Relaxed surfaces of Hg5Te4S (R3m)

Miller indices refer to the conventional cell with roughly a = 4.6 Å, c = 56.5 Å. A slab's termination, or an adsorbate's site, needn't be the most stable one. Unless it was free, the lattice is the bulk crystal's, which may come from another functional.

A (11-20) slab (25 Hg, 5 S and 20 Te atoms), relaxed in r2SCAN+rVV10:
50
Lattice="7.8455 0 0 2.6152 18.4778 0 0 0 23.3192" pbc="T T F"
Te 2.585 4.133 6.797
Te 7.819 8.005 6.777
Te 5.166 11.79 6.764
Te 2.546 15.767 6.859
S 5.384 0.65 7.471
Hg 2.336 6.779 7.596
Hg 7.56 10.637 7.604
Hg 4.839 14.41 7.589
Hg 4.93 3.088 7.736
Hg 10.287 18.258 8.092
Hg 6.74 7.211 9.232
Hg 4.033 10.909 9.156
Hg 9.212 14.771 9.18
Hg 1.512 3.346 9.262
Te 6.722 4.368 9.401
Te 4.03 8.073 9.359
Te 9.233 11.928 9.374
Te 6.528 15.623 9.429
Hg 6.651 18.446 9.522
S 1.506 0.774 9.644
S 5.363 0.754 11.66
Hg 5.406 3.335 11.66
Te 2.74 4.274 11.66
Hg 2.713 7.094 11.66
Te 7.924 8.115 11.66
Hg 7.888 10.954 11.66
Te 5.187 11.744 11.66
Hg 5.176 14.544 11.66
Te 2.56 15.62 11.66
Hg 2.638 18.444 11.66
S 1.506 0.774 13.675
Hg 6.651 18.446 13.797
Te 6.722 4.368 13.918
Te 9.233 11.928 13.945
Te 6.528 15.623 13.89
Te 4.03 8.073 13.96
Hg 1.512 3.346 14.057
Hg 6.74 7.211 14.088
Hg 9.212 14.771 14.139
Hg 4.033 10.909 14.163
Hg 10.287 18.258 15.227
Hg 4.93 3.088 15.583
Hg 2.336 6.779 15.723
Hg 7.56 10.637 15.715
Hg 4.839 14.41 15.731
S 5.384 0.65 15.848
Te 2.585 4.133 16.522
Te 7.819 8.005 16.542
Te 2.546 15.767 16.46
Te 5.166 11.79 16.556

A (0 1 -1 20) slab (25 Hg, 5 S and 20 Te atoms), relaxed in r2SCAN+rVV10 with the first 10 atoms held:
50
Lattice="4.5296 0 0 0 32.0209 0 0 0 23.7481" pbc="T T F"
Hg 0 6.094 11.657
Te 2.265 7.745 11.728
S 2.265 1.418 11.836
Hg 0 12.565 11.752
Te 2.265 14.225 11.835
Hg 0 19.047 11.862
Te 2.265 20.705 11.942
Hg 0 25.528 11.971
Te 2.265 27.179 12.041
Hg 0 32.017 12.091
Te 2.265 14.399 6.921
Te 2.265 20.911 7.016
Te 2.265 27.364 7.11
Te 2.265 1.792 7.17
S 2.265 7.263 7.558
Hg 0 13.028 7.721
Hg 0 19.547 7.832
Hg 0 26.019 7.94
Hg 0 0.438 8.009
Hg 0 6.303 8.213
Hg 2.265 9.185 9.204
Te 0 10.862 9.415
Hg 2.265 15.698 9.39
Hg 2.265 22.178 9.501
Te 0 17.417 9.569
Hg 2.265 28.64 9.598
Hg 2.265 2.938 9.712
Te 0 23.897 9.7
S 0 4.317 9.799
Te 0 30.36 9.789
Te 0 4.423 13.947
Te 0 10.8 13.967
Hg 2.265 2.73 14.085
Te 0 17.306 14.104
S 0 30.34 14.059
Hg 2.265 9.081 14.246
Hg 2.265 29.005 14.219
Hg 2.265 15.63 14.396
Hg 2.265 22.274 14.393
Te 0 24.001 14.353
Hg 0 0.15 15.763
Hg 0 6.436 15.802
Hg 0 12.832 15.801
Hg 0 26.452 15.766
Hg 0 19.418 15.87
S 2.265 27.501 16.284
Te 2.265 1.451 16.587
Te 2.265 7.769 16.692
Te 2.265 14.142 16.731
Te 2.265 20.737 16.739

A (11-23) slab (25 Hg, 5 S and 20 Te atoms), relaxed in r2SCAN+rVV10 with the first 18 atoms held:
50
Lattice="7.8455 0 0 -1.3076 18.6161 0 0 0 25.1553" pbc="T T F"
Hg 3.923 10.473 10.693
Te 1.308 11.487 10.817
Hg 1.308 14.273 11.158
Te 6.538 15.276 11.281
Hg 6.538 18.087 11.626
S 5.23 0.079 11.7
Hg 5.23 2.612 12.011
Te 2.615 3.615 12.134
Hg 2.615 6.395 12.475
Te 0 7.414 12.599
Hg 0 10.197 12.941
Te 5.23 11.212 13.065
Hg 5.23 13.998 13.406
Te 2.615 15 13.529
Hg 2.615 17.812 13.874
S 0 18.42 13.948
Hg 1.308 2.337 14.259
Te 6.538 3.34 14.382
Te 2.372 4.111 7.262
S 5.163 0.576 7.52
Te -0.145 7.937 7.712
Hg 4.698 3.011 8.124
Te 5.034 11.589 8.305
Hg 2.215 6.663 8.393
Hg 7.286 0.46 8.463
Te 2.404 15.25 8.704
Hg -0.381 10.432 8.916
Hg 4.85 14.091 9.429
Hg 2.974 17.698 9.622
S 1.436 0.422 9.696
Hg 1.386 3.101 9.68
Te 6.538 4.013 9.917
Hg 6.668 6.901 10.088
Te 3.926 7.655 10.307
Te 3.935 7.215 14.801
Hg 6.562 6.151 14.863
Hg 3.829 10.087 15.331
Te 1.288 11.247 15.259
Hg 6.033 17.247 15.348
Te 6.402 14.592 15.92
Hg 4.667 2.063 15.957
S 3.85 18.23 16.017
Hg 1.309 14.385 16.057
Hg 2.235 5.693 16.334
Hg -0.173 9.477 16.699
Te 2.302 2.982 16.861
Te -0.121 6.792 17.328
Te 5.137 10.172 17.811
Hg 4.283 12.71 17.83
Te 2.833 14.864 18.235

A (11-23) slab (25 Hg, 5 S and 20 Te atoms), relaxed in r2SCAN+rVV10 with the first 18 atoms held:
50
Lattice="7.8455 0 0 -1.3076 18.6161 0 0 0 25.1587" pbc="T T F"
Hg 5.23 2.612 10.696
Te 2.615 3.615 10.819
Hg 2.615 6.395 11.16
Te 0 7.414 11.285
Hg 0 10.197 11.626
Te 5.23 11.212 11.75
Hg 5.23 13.998 12.092
Te 2.615 15 12.215
Hg 2.615 17.812 12.559
S 0 18.42 12.634
Hg 1.308 2.337 12.944
Te 6.538 3.34 13.067
Hg 6.538 6.12 13.408
Te 3.923 7.138 13.533
Hg 3.923 9.922 13.874
Te 1.308 10.936 13.998
Hg 1.308 13.722 14.34
Te 6.538 14.725 14.463
Te 4.958 11.65 6.967
Te 2.363 15.595 7.418
Hg 4.642 14.229 8.03
Hg -0.511 11.519 8.068
Te 6.304 3.719 8.288
S 1.337 0.229 8.37
Te 3.761 7.45 8.738
Hg 2.301 17.961 8.929
Hg 0.822 2.595 8.986
Hg 6.165 6.227 9.425
Hg 4.323 10.034 9.374
Te 1.604 11.474 9.623
Hg 1.418 14.354 9.758
Te 6.509 15.143 9.876
Hg -1.191 17.93 10.409
S 5.347 0.039 10.554
S 3.958 18.321 14.677
Hg 6.433 17.552 14.775
Te 2.639 3.501 15.186
Hg 5.113 2.252 15.33
Hg -0.515 9.454 15.571
Te -0.141 6.741 15.923
Hg 4.759 13.206 15.971
Hg 2.609 6.548 16.057
Hg 2.255 17.045 16.056
Te 4.961 10.522 16.46
Hg 1.023 1.908 16.64
Te 2.432 14.423 16.844
S 0.047 18.024 16.764
Te 6.403 2.287 17.832
Hg 5.588 4.846 17.826
Te 4.139 7 18.243

A (0 1 -1 17) slab (25 Hg, 5 S and 20 Te atoms), relaxed in r2SCAN+rVV10 with the first 17 atoms held:
50
Lattice="4.5296 0 0 2.2648 28.9059 0 0 0 26.2531" pbc="T T F"
Te 4.53 18.952 11.141
Hg 2.265 17.291 11.188
Te 4.53 12.484 11.542
Hg 2.265 10.832 11.6
S 4.53 6.184 12.145
Hg 2.265 4.787 12.51
Te 2.265 28.866 12.839
Hg 4.53 27.215 12.899
Te 2.265 22.404 13.248
Hg 4.53 20.745 13.297
Te 2.265 15.936 13.648
Hg 4.53 14.274 13.696
Te 2.265 9.467 14.049
Hg 4.53 7.816 14.108
S 2.265 3.168 14.653
Hg 4.53 1.771 15.018
Te 4.53 25.849 15.347
Te 4.53 6.19 7.499
S 4.53 11.934 7.608
Te 2.265 28.639 7.934
Hg 2.265 11.079 8.22
Te 2.265 22.222 8.307
Hg 2.265 4.943 8.437
Te 2.265 15.73 8.859
Hg 4.53 27.368 8.87
Hg 4.53 14.111 9.142
Hg 4.53 20.921 9.23
Hg 4.53 7.646 9.904
S 2.265 8.978 9.856
Hg 4.53 1.269 10.262
Te 2.265 2.954 10.363
Hg 2.265 23.661 10.682
Te 4.53 25.39 10.784
Hg 2.265 24.062 15.583
Te 4.53 19.213 15.682
Hg 2.265 17.494 16.03
Te 4.53 12.77 16.121
Hg 2.265 11.062 16.406
Te 4.53 6.324 16.499
Hg 2.265 4.671 16.755
Hg 4.53 28.169 16.774
S 4.53 0.396 17.233
Hg 4.53 21.422 17.3
Hg 4.53 14.945 17.788
Te 2.265 22.835 18.081
Hg 4.53 8.506 18.179
Te 2.265 16.351 18.565
Hg 4.53 2.41 18.753
Te 2.265 9.879 18.951
Te 2.265 3.741 19.441

A (0 1 -1 17) slab (25 Hg, 5 S and 20 Te atoms), relaxed in r2SCAN+rVV10 with the first 19 atoms held:
50
Lattice="4.5296 0 0 2.2648 28.9059 0 0 0 26.4442" pbc="T T F"
Te 2.265 10.766 10.935
Hg 4.53 9.115 10.995
Te 2.265 4.304 11.344
Hg 4.53 2.645 11.393
Te 4.53 26.742 11.744
Hg 2.265 25.081 11.791
Te 4.53 20.273 12.145
Hg 2.265 18.622 12.204
S 4.53 13.974 12.749
Hg 2.265 12.577 13.114
Te 4.53 7.749 13.443
Hg 2.265 6.098 13.502
Te 4.53 1.287 13.851
Hg 4.53 28.534 13.901
Hg 4.53 22.064 14.299
Te 2.265 23.725 14.252
Hg 4.53 15.605 14.712
Te 2.265 17.257 14.653
S 2.265 10.957 15.256
Te 4.53 26.7 7.052
Hg 2.265 25.426 7.876
Te 4.53 13.997 8.056
S 4.53 19.482 8.057
Te 4.53 7.645 8.596
Hg 2.265 18.61 8.758
Hg 2.265 12.723 8.996
Te 4.53 1.136 9.091
Hg 4.53 28.414 9.366
Hg 2.265 6.342 9.491
Hg 4.53 21.566 9.537
Te 2.265 23.233 9.608
Hg 4.53 15.358 10.491
S 2.265 16.71 10.511
Hg 4.53 9.551 15.581
Te 2.265 4.743 15.985
Hg 4.53 2.975 16.159
Te 4.53 27.03 16.313
Hg 2.265 25.349 16.616
Hg 2.265 12.881 16.721
Te 4.53 20.583 16.715
Hg 2.265 18.92 16.941
Hg 2.265 7.203 17.321
Te 4.53 14.301 17.353
S 4.53 8.335 17.786
Hg 2.265 0.351 17.928
Hg 4.53 22.769 18.388
Te 4.53 1.748 18.682
Hg 4.53 16.598 18.921
Te 2.265 24.144 19.148
Te 2.265 17.933 19.615

A (11-26) slab (25 Hg, 5 S and 20 Te atoms), relaxed in r2SCAN+rVV10 with the first 19 atoms held:
50
Lattice="7.8455 0 0 2.6152 19.0249 0 0 0 24.9638" pbc="T T F"
Hg 5.23 14.236 10.614
Te 2.615 15.217 10.855
Hg 6.538 6.258 10.991
Te 3.923 7.254 11.235
Hg 2.615 17.968 11.529
S 7.845 18.563 11.675
Hg 3.923 9.978 11.902
Te 9.153 10.971 12.146
Hg 5.23 2.017 12.283
Te 2.615 2.998 12.523
Hg 9.153 13.697 12.814
Te 6.538 14.678 13.055
Hg 2.615 5.719 13.19
Te 7.845 6.715 13.434
Hg 6.538 17.429 13.729
S 3.923 18.024 13.875
Hg 7.845 9.439 14.102
Te 5.23 10.431 14.346
Hg 1.308 1.478 14.482
S 5.201 0.405 7.502
Te 8.874 11.955 7.479
Te 2.369 4.015 7.719
Hg 4.674 2.743 8.331
Te 6.246 15.535 8.266
Hg 7.314 0.23 8.464
Hg 3.414 11.639 8.503
Te 7.665 7.576 8.681
Hg 8.66 14.355 8.936
Hg 2.251 6.358 9.235
Hg 6.866 17.832 9.519
S 1.448 0.078 9.71
Hg 8.265 10.033 9.682
Hg 1.426 2.749 10.037
Te 5.524 11.428 10.041
Te 6.522 3.529 10.231
Te 6.687 2.855 14.553
Hg 9.931 16.636 15.121
Te 2.518 13.931 15.323
Hg 5.259 13.386 15.355
Hg 3.53 8.703 15.662
Hg 6.514 5.742 15.82
Te 3.759 5.945 15.764
S 7.852 17.756 15.828
Hg 4.978 1.277 15.891
Te 8.934 9.473 16.725
Hg 8.291 12.07 16.916
Te 2.505 1.354 17.065
Hg 1.62 3.856 17.401
Te 6.662 14.032 17.577
Te 7.95 5.873 18.114

A (11-26) slab (25 Hg, 5 S and 20 Te atoms), relaxed in r2SCAN+rVV10 with the first 20 atoms held:
50
Lattice="7.8455 0 0 2.6152 19.0249 0 0 0 25.1227" pbc="T T F"
Te 1.308 8.814 10.485
Hg 7.845 18.885 10.622
Te 2.615 0.842 10.862
Hg 9.153 11.54 11.153
Te 6.538 12.521 11.394
Hg 2.615 3.562 11.529
Te 7.845 4.558 11.774
Hg 6.538 15.272 12.068
S 3.923 15.867 12.214
Hg 7.845 7.282 12.441
Te 5.23 8.275 12.685
Hg 3.923 18.346 12.822
Te 6.538 0.302 13.062
Hg 5.23 11.001 13.353
Te 2.615 11.982 13.593
Hg 6.538 3.023 13.729
Te 3.923 4.019 13.973
Hg 2.615 14.733 14.268
S 7.845 15.328 14.414
Hg 3.923 6.743 14.641
Te 7.567 5.602 7.103
Te 5.021 9.307 7.904
S 3.864 16.705 8.064
Hg 2.104 5.308 8.151
Te 6.291 1.212 8.297
Hg 7.379 8.041 8.532
Te 2.371 12.779 8.794
Hg 5.985 16.477 8.972
Hg 3.384 19.016 8.971
Hg 6.88 3.718 9.27
Hg 4.846 11.638 9.404
Te 4.199 5.106 9.712
Hg 2.991 15.019 10.105
Hg 4.04 7.984 10.184
S 7.982 16.308 10.189
Te 1.374 7.983 14.813
Hg 2.129 2.322 15.34
Hg 7.955 17.816 15.35
Te 5.229 18.633 15.27
Hg 6.121 13.952 15.636
Te 6.383 11.242 15.921
Hg 7.755 6.037 16.01
Hg 9.13 10.982 16.003
Te 7.634 3.321 16.343
S 3.893 14.779 16.43
Hg 3.199 17.069 16.862
Te 5.17 6.637 17.164
Hg 4.238 9.103 17.552
Te 9.127 18.686 17.636
Te 2.809 11.202 18.219
